Relaxed structures from a DFT study of CH2NCH adsorbed on Si-terminated IrSi(011) (axes b < a < c)

They can include metastable forms and reference structures, such as a clean host or a free molecule. Learned potentials proposed many of the starting structures, and made any amorphous part.

A slab (C2H3Ir48NSi48), relaxed in rev-vdW-DF2 with the first 48 atoms held:
102
Lattice="13.176 0 0 -5.5698 11.9409 0 0 0 25" pbc="T T F"
Si 6.923 2.416 6
Si -0.296 2.818 6
Si 2.237 5.401 6
Si 8.194 5.803 6
Si -2.449 8.386 6
Si 3.507 8.788 6
Si 6.04 11.371 6
Si -1.179 11.774 6
Ir 0.398 0.6 6.788
Ir 4.62 2.107 6.788
Ir 8.888 3.585 6.788
Ir -0.066 5.092 6.788
Ir 4.201 6.571 6.788
Ir 8.423 8.078 6.788
Ir -0.485 9.556 6.788
Ir 3.737 11.063 6.788
Ir 6.696 0.194 7.05
Ir 10.963 1.672 7.05
Ir 2.009 3.179 7.05
Ir 6.277 4.657 7.05
Ir -2.677 6.164 7.05
Ir 1.59 7.643 7.05
Ir 5.812 9.15 7.05
Ir -3.096 10.628 7.05
Si 2.703 0.961 7.837
Si 8.66 1.364 7.837
Si 11.193 3.947 7.837
Si 3.973 4.349 7.837
Si 6.506 6.932 7.837
Si -0.713 7.334 7.837
Si 1.82 9.917 7.837
Si 7.777 10.319 7.837
Si 12.434 0.724 8.916
Si 5.215 1.126 8.916
Si 7.747 3.709 8.916
Si 0.528 4.111 8.916
Si 3.061 6.694 8.916
Si 9.018 7.096 8.916
Si -1.625 9.68 8.916
Si 4.331 10.082 8.916
Ir 10.131 0.415 9.704
Ir 1.222 1.894 9.704
Ir 5.444 3.401 9.704
Ir 9.712 4.879 9.704
Ir 0.758 6.386 9.704
Ir 5.025 7.864 9.704
Ir -3.929 9.371 9.704
Ir 0.339 10.849 9.704
Ir 7.525 1.501 9.912
Ir -1.377 2.974 9.909
Ir 2.829 4.479 9.901
Ir 7.111 5.954 9.898
Ir -1.851 7.473 9.91
Ir 2.433 8.949 9.906
Ir -2.256 11.929 9.907
Ir 6.641 10.453 9.965
Si 3.514 2.269 10.748
Si 9.506 2.653 10.742
Si -1.177 5.255 10.742
Si 4.817 5.644 10.716
Si 7.31 8.23 10.732
Si 0.134 8.625 10.731
Si 2.63 11.225 10.738
Si -4.534 11.608 10.724
Si 0.107 2.148 11.883
Si 6.139 2.492 11.884
Si 8.594 5.138 11.874
Si 1.44 5.472 11.875
Si 3.977 8.092 11.914
Si -3.233 8.468 11.873
Si -0.77 11.106 11.881
Si 5.253 11.457 11.876
Ir 6.283 4.842 12.534
Ir 6.848 0.286 12.59
Ir 10.978 1.852 12.593
Ir 2.16 3.266 12.591
Ir -2.534 6.263 12.582
Ir 1.616 7.818 12.552
Ir -3.066 10.805 12.586
Ir 3.673 5.85 12.735
Ir 4.205 1.355 12.814
Ir 8.373 2.891 12.799
Ir -0.493 4.339 12.81
Ir 7.965 7.323 12.786
Ir -0.993 8.85 12.794
Ir 5.905 9.277 12.784
Ir 3.297 10.307 12.803
Ir 7.502 11.83 12.762
Si 9.091 0.653 13.411
Si 1.86 1.053 13.405
Si 4.418 3.646 13.415
Si 10.348 4.05 13.41
Si -0.269 6.622 13.405
Si 8.254 9.586 13.398
Si 0.976 10.005 13.405
Si 5.656 6.952 13.636
C 5.526 9.584 14.814
H 5.486 10.645 15.104
C 5.467 7.306 15.521
N 5.396 8.726 15.732
H 4.567 6.819 15.931
H 6.33 6.892 16.072

A slab (C2H3Ir48NSi48), relaxed in rev-vdW-DF2 with the first 48 atoms held:
102
Lattice="13.176 0 0 -5.5698 11.9409 0 0 0 25" pbc="T T F"
Si 6.923 2.416 6
Si -0.296 2.818 6
Si 2.237 5.401 6
Si 8.194 5.803 6
Si -2.449 8.386 6
Si 3.507 8.788 6
Si 6.04 11.371 6
Si -1.179 11.774 6
Ir 0.398 0.6 6.788
Ir 4.62 2.107 6.788
Ir 8.888 3.585 6.788
Ir -0.066 5.092 6.788
Ir 4.201 6.571 6.788
Ir 8.423 8.078 6.788
Ir -0.485 9.556 6.788
Ir 3.737 11.063 6.788
Ir 6.696 0.194 7.05
Ir 10.963 1.672 7.05
Ir 2.009 3.179 7.05
Ir 6.277 4.657 7.05
Ir -2.677 6.164 7.05
Ir 1.59 7.643 7.05
Ir 5.812 9.15 7.05
Ir -3.096 10.628 7.05
Si 2.703 0.961 7.837
Si 8.66 1.364 7.837
Si 11.193 3.947 7.837
Si 3.973 4.349 7.837
Si 6.506 6.932 7.837
Si -0.713 7.334 7.837
Si 1.82 9.917 7.837
Si 7.777 10.319 7.837
Si 12.434 0.724 8.916
Si 5.215 1.126 8.916
Si 7.747 3.709 8.916
Si 0.528 4.111 8.916
Si 3.061 6.694 8.916
Si 9.018 7.096 8.916
Si -1.625 9.68 8.916
Si 4.331 10.082 8.916
Ir 10.131 0.415 9.704
Ir 1.222 1.894 9.704
Ir 5.444 3.401 9.704
Ir 9.712 4.879 9.704
Ir 0.758 6.386 9.704
Ir 5.025 7.864 9.704
Ir -3.929 9.371 9.704
Ir 0.339 10.849 9.704
Ir 7.52 1.504 9.913
Ir 11.791 2.961 9.898
Ir 2.84 4.487 9.914
Ir 2.426 8.937 9.907
Ir 6.638 10.48 9.902
Ir -2.263 11.927 9.908
Ir 7.141 6.006 10.012
Ir -1.852 7.455 9.982
Si 3.503 2.271 10.732
Si 9.506 2.632 10.725
Si -1.147 5.224 10.713
Si 7.303 8.309 10.699
Si 0.148 8.622 10.715
Si 2.623 11.225 10.724
Si -4.548 11.604 10.744
Si 4.822 5.621 10.758
Si 0.086 2.132 11.876
Si 6.096 2.463 11.888
Si 8.58 5.008 11.858
Si 1.441 5.452 11.87
Si 3.895 8.066 11.876
Si -3.316 8.452 11.857
Si -0.82 11.062 11.876
Si 5.218 11.394 11.869
Ir 5.964 9.182 12.534
Ir 6.813 0.239 12.563
Ir 10.961 1.792 12.559
Ir 2.125 3.242 12.584
Ir 6.25 4.761 12.634
Ir 1.589 7.799 12.567
Ir -3.131 10.763 12.583
Ir 7.95 7.149 12.684
Ir -1.048 8.797 12.736
Ir 4.148 1.3 12.777
Ir 8.352 2.808 12.79
Ir -0.531 4.327 12.808
Ir 3.661 5.835 12.798
Ir -2.623 6.229 12.809
Ir 3.282 10.252 12.771
Ir 7.44 11.807 12.772
Si 9.076 0.577 13.407
Si 1.815 1.014 13.414
Si 4.376 3.573 13.423
Si 10.338 3.925 13.418
Si -0.24 6.588 13.4
Si 5.626 7 13.437
Si 0.924 9.972 13.395
Si 8.11 9.65 13.573
C -3.212 6.961 14.585
N 8.768 7.466 14.569
C 8.35 8.679 15.253
H -2.58 7.138 15.47
H 7.371 8.548 15.74
H -4.065 9.049 15.956

A slab (C2H3Ir48NSi48), relaxed in rev-vdW-DF2 with the first 48 atoms held:
102
Lattice="13.176 0 0 -5.5698 11.9409 0 0 0 25" pbc="T T F"
Si 6.923 2.416 6
Si -0.296 2.818 6
Si 2.237 5.401 6
Si 8.194 5.803 6
Si -2.449 8.386 6
Si 3.507 8.788 6
Si 6.04 11.371 6
Si -1.179 11.774 6
Ir 0.398 0.6 6.788
Ir 4.62 2.107 6.788
Ir 8.888 3.585 6.788
Ir -0.066 5.092 6.788
Ir 4.201 6.571 6.788
Ir 8.423 8.078 6.788
Ir -0.485 9.556 6.788
Ir 3.737 11.063 6.788
Ir 6.696 0.194 7.05
Ir 10.963 1.672 7.05
Ir 2.009 3.179 7.05
Ir 6.277 4.657 7.05
Ir -2.677 6.164 7.05
Ir 1.59 7.643 7.05
Ir 5.812 9.15 7.05
Ir -3.096 10.628 7.05
Si 2.703 0.961 7.837
Si 8.66 1.364 7.837
Si 11.193 3.947 7.837
Si 3.973 4.349 7.837
Si 6.506 6.932 7.837
Si -0.713 7.334 7.837
Si 1.82 9.917 7.837
Si 7.777 10.319 7.837
Si 12.434 0.724 8.916
Si 5.215 1.126 8.916
Si 7.747 3.709 8.916
Si 0.528 4.111 8.916
Si 3.061 6.694 8.916
Si 9.018 7.096 8.916
Si -1.625 9.68 8.916
Si 4.331 10.082 8.916
Ir 10.131 0.415 9.704
Ir 1.222 1.894 9.704
Ir 5.444 3.401 9.704
Ir 9.712 4.879 9.704
Ir 0.758 6.386 9.704
Ir 5.025 7.864 9.704
Ir -3.929 9.371 9.704
Ir 0.339 10.849 9.704
Ir 7.521 1.499 9.912
Ir -1.38 2.972 9.903
Ir 2.835 4.492 9.909
Ir 7.116 5.962 9.909
Ir 2.433 8.943 9.887
Ir 6.639 10.457 9.913
Ir -2.259 11.931 9.908
Ir -1.857 7.459 9.964
Si 3.513 2.273 10.735
Si 9.5 2.653 10.727
Si -1.168 5.255 10.741
Si 4.819 5.636 10.733
Si 7.308 8.244 10.741
Si 0.154 8.618 10.7
Si 2.626 11.223 10.743
Si -4.556 11.609 10.738
Si 0.103 2.142 11.877
Si 6.135 2.492 11.879
Si 8.62 5.156 11.885
Si 1.417 5.499 11.907
Si 3.923 8.115 11.872
Si -3.247 8.45 11.879
Si -0.775 11.096 11.885
Si 5.248 11.436 11.882
Ir 1.619 7.827 12.524
Ir 6.841 0.281 12.59
Ir 10.974 1.826 12.563
Ir 2.151 3.273 12.567
Ir 6.295 4.832 12.571
Ir 5.955 9.24 12.606
Ir -3.084 10.801 12.568
Ir -0.997 8.824 12.712
Ir 4.192 1.347 12.8
Ir 8.376 2.882 12.79
Ir -0.499 4.337 12.775
Ir 3.677 5.862 12.787
Ir -2.552 6.297 12.829
Ir 7.975 7.327 12.806
Ir 3.306 10.296 12.805
Ir 7.49 11.838 12.798
Si 9.092 0.635 13.407
Si 1.861 1.057 13.404
Si 4.408 3.633 13.398
Si 10.371 3.993 13.366
Si 5.644 7.017 13.419
Si 8.211 9.608 13.408
Si 0.961 9.983 13.404
Si -0.204 6.626 13.613
C -2.753 6.532 14.903
H 9.379 6.562 15.252
C -0.43 6.605 15.525
N -1.849 6.631 15.777
H 0.013 5.707 15.987
H 0.044 7.482 15.995

A slab (C2H3Ir48NSi48), relaxed in rev-vdW-DF2 with the first 48 atoms held:
102
Lattice="13.176 0 0 -5.5698 11.9409 0 0 0 25" pbc="T T F"
Si 6.923 2.416 6
Si -0.296 2.818 6
Si 2.237 5.401 6
Si 8.194 5.803 6
Si -2.449 8.386 6
Si 3.507 8.788 6
Si 6.04 11.371 6
Si -1.179 11.774 6
Ir 0.398 0.6 6.788
Ir 4.62 2.107 6.788
Ir 8.888 3.585 6.788
Ir -0.066 5.092 6.788
Ir 4.201 6.571 6.788
Ir 8.423 8.078 6.788
Ir -0.485 9.556 6.788
Ir 3.737 11.063 6.788
Ir 6.696 0.194 7.05
Ir 10.963 1.672 7.05
Ir 2.009 3.179 7.05
Ir 6.277 4.657 7.05
Ir -2.677 6.164 7.05
Ir 1.59 7.643 7.05
Ir 5.812 9.15 7.05
Ir -3.096 10.628 7.05
Si 2.703 0.961 7.837
Si 8.66 1.364 7.837
Si 11.193 3.947 7.837
Si 3.973 4.349 7.837
Si 6.506 6.932 7.837
Si -0.713 7.334 7.837
Si 1.82 9.917 7.837
Si 7.777 10.319 7.837
Si 12.434 0.724 8.916
Si 5.215 1.126 8.916
Si 7.747 3.709 8.916
Si 0.528 4.111 8.916
Si 3.061 6.694 8.916
Si 9.018 7.096 8.916
Si -1.625 9.68 8.916
Si 4.331 10.082 8.916
Ir 10.131 0.415 9.704
Ir 1.222 1.894 9.704
Ir 5.444 3.401 9.704
Ir 9.712 4.879 9.704
Ir 0.758 6.386 9.704
Ir 5.025 7.864 9.704
Ir -3.929 9.371 9.704
Ir 0.339 10.849 9.704
Ir 7.523 1.509 9.904
Ir -1.374 2.974 9.909
Ir 2.833 4.502 9.873
Ir 7.11 5.959 9.916
Ir -1.85 7.478 9.909
Ir 2.429 8.946 9.915
Ir 6.646 10.463 9.918
Ir -2.266 11.915 9.905
Si 3.513 2.282 10.658
Si 9.502 2.653 10.739
Si -1.177 5.259 10.726
Si 0.14 8.611 10.748
Si 2.639 11.228 10.735
Si 4.827 5.62 10.759
Si 7.312 8.244 10.756
Si -4.557 11.609 10.775
Si 0.133 2.111 11.927
Si 6.097 2.527 11.924
Si 8.572 5.136 11.891
Si 1.446 5.509 11.863
Si 3.923 8.105 11.896
Si -3.239 8.479 11.893
Si -0.779 11.052 11.866
Si 5.287 11.451 11.894
Ir 2.17 3.283 12.42
Ir 6.841 0.285 12.544
Ir 4.17 1.294 12.642
Ir 10.982 1.856 12.582
Ir 6.268 4.819 12.622
Ir -2.526 6.254 12.572
Ir 1.617 7.824 12.611
Ir 5.969 9.239 12.615
Ir -3.089 10.812 12.594
Ir 8.362 2.884 12.799
Ir -0.481 4.326 12.778
Ir 3.671 5.84 12.792
Ir 7.999 7.321 12.814
Ir -0.993 8.846 12.812
Ir 3.32 10.307 12.801
Ir 7.517 11.868 12.838
Si 9.096 0.649 13.388
Si 10.351 4.044 13.395
Si -0.272 6.603 13.41
Si 5.653 7.002 13.435
Si 8.223 9.611 13.438
Si 0.989 10.019 13.407
Si 1.945 1.134 13.608
Si 4.296 3.547 13.584
C 2.102 1.582 15.521
C 3.995 3.189 15.482
H 1.13 2.026 15.807
N 3.134 2.433 16.017
H 2.17 0.62 16.059
H 4.652 3.74 16.18

A slab (C2H3Ir48NSi48), relaxed in rev-vdW-DF2 with the first 48 atoms held:
102
Lattice="13.176 0 0 -5.5698 11.9409 0 0 0 25" pbc="T T F"
Si 6.923 2.416 6
Si -0.296 2.818 6
Si 2.237 5.401 6
Si 8.194 5.803 6
Si -2.449 8.386 6
Si 3.507 8.788 6
Si 6.04 11.371 6
Si -1.179 11.774 6
Ir 0.398 0.6 6.788
Ir 4.62 2.107 6.788
Ir 8.888 3.585 6.788
Ir -0.066 5.092 6.788
Ir 4.201 6.571 6.788
Ir 8.423 8.078 6.788
Ir -0.485 9.556 6.788
Ir 3.737 11.063 6.788
Ir 6.696 0.194 7.05
Ir 10.963 1.672 7.05
Ir 2.009 3.179 7.05
Ir 6.277 4.657 7.05
Ir -2.677 6.164 7.05
Ir 1.59 7.643 7.05
Ir 5.812 9.15 7.05
Ir -3.096 10.628 7.05
Si 2.703 0.961 7.837
Si 8.66 1.364 7.837
Si 11.193 3.947 7.837
Si 3.973 4.349 7.837
Si 6.506 6.932 7.837
Si -0.713 7.334 7.837
Si 1.82 9.917 7.837
Si 7.777 10.319 7.837
Si 12.434 0.724 8.916
Si 5.215 1.126 8.916
Si 7.747 3.709 8.916
Si 0.528 4.111 8.916
Si 3.061 6.694 8.916
Si 9.018 7.096 8.916
Si -1.625 9.68 8.916
Si 4.331 10.082 8.916
Ir 10.131 0.415 9.704
Ir 1.222 1.894 9.704
Ir 5.444 3.401 9.704
Ir 9.712 4.879 9.704
Ir 0.758 6.386 9.704
Ir 5.025 7.864 9.704
Ir -3.929 9.371 9.704
Ir 0.339 10.849 9.704
Ir 7.529 1.505 9.918
Ir 2.833 4.487 9.902
Ir 7.105 5.952 9.914
Ir -1.85 7.503 9.868
Ir 2.418 8.939 9.927
Ir 6.637 10.459 9.907
Ir -2.26 11.925 9.911
Ir -1.36 2.984 9.97
Si -1.176 5.304 10.611
Si 3.528 2.262 10.723
Si 4.806 5.632 10.737
Si 7.308 8.24 10.714
Si 2.618 11.228 10.741
Si -4.548 11.581 10.735
Si 9.487 2.643 10.783
Si 0.137 8.604 10.767
Si 0.08 1.998 11.853
Si 6.152 2.467 11.898
Si 8.549 5.063 11.896
Si 1.389 5.455 11.884
Si 3.837 8.066 11.893
Si -3.272 8.444 11.857
Si -0.788 11.055 11.888
Si 5.217 11.414 11.89
Ir -2.561 6.198 12.349
Ir 2.13 3.203 12.512
Ir 5.922 9.19 12.546
Ir 6.831 0.254 12.6
Ir 10.927 1.785 12.591
Ir -0.548 4.161 12.577
Ir 6.253 4.806 12.589
Ir -3.099 10.764 12.59
Ir 1.53 7.738 12.651
Ir 4.182 1.307 12.783
Ir 3.636 5.818 12.789
Ir 7.964 7.272 12.758
Ir -1.052 8.801 12.797
Ir 3.272 10.253 12.785
Ir 7.467 11.767 12.797
Ir 8.384 2.888 12.881
Si 9.076 0.593 13.446
Si 1.85 1.005 13.416
Si 4.375 3.584 13.39
Si 5.62 6.992 13.402
Si 8.19 9.536 13.408
Si 0.937 9.955 13.421
Si 10.39 4.085 13.513
Si -0.457 6.527 13.52
C -0.497 4.958 14.597
N -1.755 4.45 15.103
H 0.353 4.692 15.239
C 11.23 4.042 16.314
H 10.27 3.59 16.568
H -1.158 4.127 17.066
